Relaxed crystal structures

NbGe2 (P6222), relaxed in PBEsol:
{"group": "P6_222", "cell": {"a": 4.941, "c": 6.755}, "sites": [["Nb", "3d", 0.5, 0, 0.5], ["Ge", "6j", 0.1639, 0.3278, 0.5]]}

TcGe2 (I4/mmm), relaxed in r2SCAN:
{"group": "I4/mmm", "cell": {"a": 3.273, "c": 8.242}, "sites": [["Tc", "2a", 0, 0, 0], ["Ge", "4e", 0, 0, 0.3377]]}

MoGe2 (P6222), no spin, relaxed in r2SCAN:
{"group": "P6_222", "cell": {"a": 4.806, "c": 6.77}, "sites": [["Mo", "3d", 0.5, 0, 0.5], ["Ge", "6j", 0.1664, 0.3328, 0.5]]}
